Relaxed structures from a DFT study of CF2 adsorbed on bare Rh(111)

They can include metastable forms and reference structures, such as a clean host or a free molecule. Learned potentials proposed many of the starting structures, and made any amorphous part.

A slab (CF2Rh64), relaxed in rev-vdW-DF2 with the first 32 atoms held:
67
Lattice="10.7806 0 0 -5.3903 9.3363 0 0 0 23.1426" pbc="T T F"
Rh 0 1.556 5.031
Rh 2.696 1.556 5.031
Rh 5.39 1.556 5.031
Rh 8.086 1.556 5.031
Rh -1.347 3.89 5.031
Rh 1.347 3.89 5.031
Rh 4.043 3.89 5.031
Rh 6.737 3.89 5.031
Rh -2.696 6.224 5.031
Rh 0 6.224 5.031
Rh 2.696 6.224 5.031
Rh 5.39 6.224 5.031
Rh -4.043 8.559 5.031
Rh -1.347 8.559 5.031
Rh 1.347 8.559 5.031
Rh 4.043 8.559 5.031
Rh 1.347 0.778 7.232
Rh 4.043 0.778 7.232
Rh 6.737 0.778 7.232
Rh 9.433 0.778 7.232
Rh 0 3.112 7.232
Rh 2.696 3.112 7.232
Rh 5.39 3.112 7.232
Rh 8.086 3.112 7.232
Rh -1.347 5.447 7.232
Rh 1.347 5.447 7.232
Rh 4.043 5.447 7.232
Rh 6.738 5.447 7.232
Rh -2.696 7.78 7.232
Rh 0 7.78 7.232
Rh 2.696 7.78 7.232
Rh 5.39 7.78 7.232
Rh 2.686 0.006 9.397
Rh 5.384 0.006 9.393
Rh 8.082 0.005 9.396
Rh 10.774 0.008 9.397
Rh -1.349 2.345 9.402
Rh 1.34 2.346 9.398
Rh 4.032 2.339 9.396
Rh 6.736 2.338 9.397
Rh -2.696 4.67 9.398
Rh -0.007 4.663 9.409
Rh 2.684 4.668 9.397
Rh 5.384 4.667 9.406
Rh -1.35 7 9.395
Rh 1.341 7 9.397
Rh 4.036 6.995 9.395
Rh 6.733 6.996 9.395
Rh -0.007 1.505 11.544
Rh 2.692 1.553 11.566
Rh 5.381 1.563 11.559
Rh 8.068 1.555 11.565
Rh 4.015 3.89 11.567
Rh 6.749 3.887 11.565
Rh -2.707 6.231 11.56
Rh 2.689 6.228 11.558
Rh 5.382 6.219 11.564
Rh -0.013 6.282 11.551
Rh -4.05 8.549 11.558
Rh 4.033 8.547 11.558
Rh -1.359 8.572 11.557
Rh 1.346 8.571 11.56
Rh -1.348 3.891 11.699
Rh 1.329 3.892 11.692
C -0.005 3.882 13.224
F -0.005 2.804 14.066
F -0.007 4.956 14.07

A slab (CF2Rh64), relaxed in vdW-DF2 with the first 32 atoms held:
67
Lattice="11.1738 0 0 -5.5869 9.6768 0 0 0 23.9867" pbc="T T F"
Rh 0 1.612 5.214
Rh 2.794 1.612 5.214
Rh 5.587 1.612 5.214
Rh 8.381 1.612 5.214
Rh -1.396 4.032 5.214
Rh 1.396 4.032 5.214
Rh 4.19 4.032 5.214
Rh 6.983 4.032 5.214
Rh -2.794 6.451 5.214
Rh 0 6.451 5.214
Rh 2.794 6.451 5.214
Rh 5.587 6.451 5.214
Rh -4.19 8.871 5.214
Rh -1.396 8.871 5.214
Rh 1.396 8.871 5.214
Rh 4.19 8.871 5.214
Rh 1.396 0.806 7.495
Rh 4.19 0.806 7.495
Rh 6.983 0.806 7.495
Rh 9.777 0.806 7.495
Rh 0 3.226 7.495
Rh 2.794 3.226 7.495
Rh 5.587 3.226 7.495
Rh 8.381 3.226 7.495
Rh -1.396 5.645 7.495
Rh 1.396 5.645 7.495
Rh 4.19 5.645 7.495
Rh 6.983 5.645 7.495
Rh -2.794 8.064 7.495
Rh 0 8.064 7.495
Rh 2.794 8.064 7.495
Rh 5.587 8.064 7.495
Rh 2.783 0.007 9.735
Rh 5.581 0.007 9.729
Rh 8.379 0.006 9.735
Rh 11.168 0.007 9.732
Rh -1.397 2.434 9.741
Rh 1.388 2.435 9.736
Rh 4.179 2.426 9.736
Rh 6.985 2.424 9.736
Rh -2.79 4.837 9.738
Rh 2.78 4.836 9.739
Rh 5.582 4.835 9.746
Rh 4.185 7.246 9.732
Rh 6.979 7.247 9.732
Rh -1.399 7.254 9.731
Rh 1.392 7.254 9.733
Rh -0.007 4.831 9.754
Rh -0.006 1.542 11.952
Rh 2.79 1.609 11.987
Rh 5.578 1.624 11.977
Rh 8.363 1.613 11.985
Rh 4.153 4.03 11.989
Rh 7.007 4.027 11.988
Rh 5.579 6.441 11.982
Rh -2.802 6.457 11.979
Rh -0.013 6.533 11.961
Rh 2.786 6.454 11.977
Rh -4.197 8.856 11.976
Rh -1.409 8.89 11.975
Rh 1.398 8.889 11.98
Rh 4.181 8.854 11.978
Rh -1.392 4.037 12.171
Rh 1.375 4.034 12.162
C -0.004 4.023 13.704
F -0.002 2.926 14.56
F -0.005 5.112 14.568
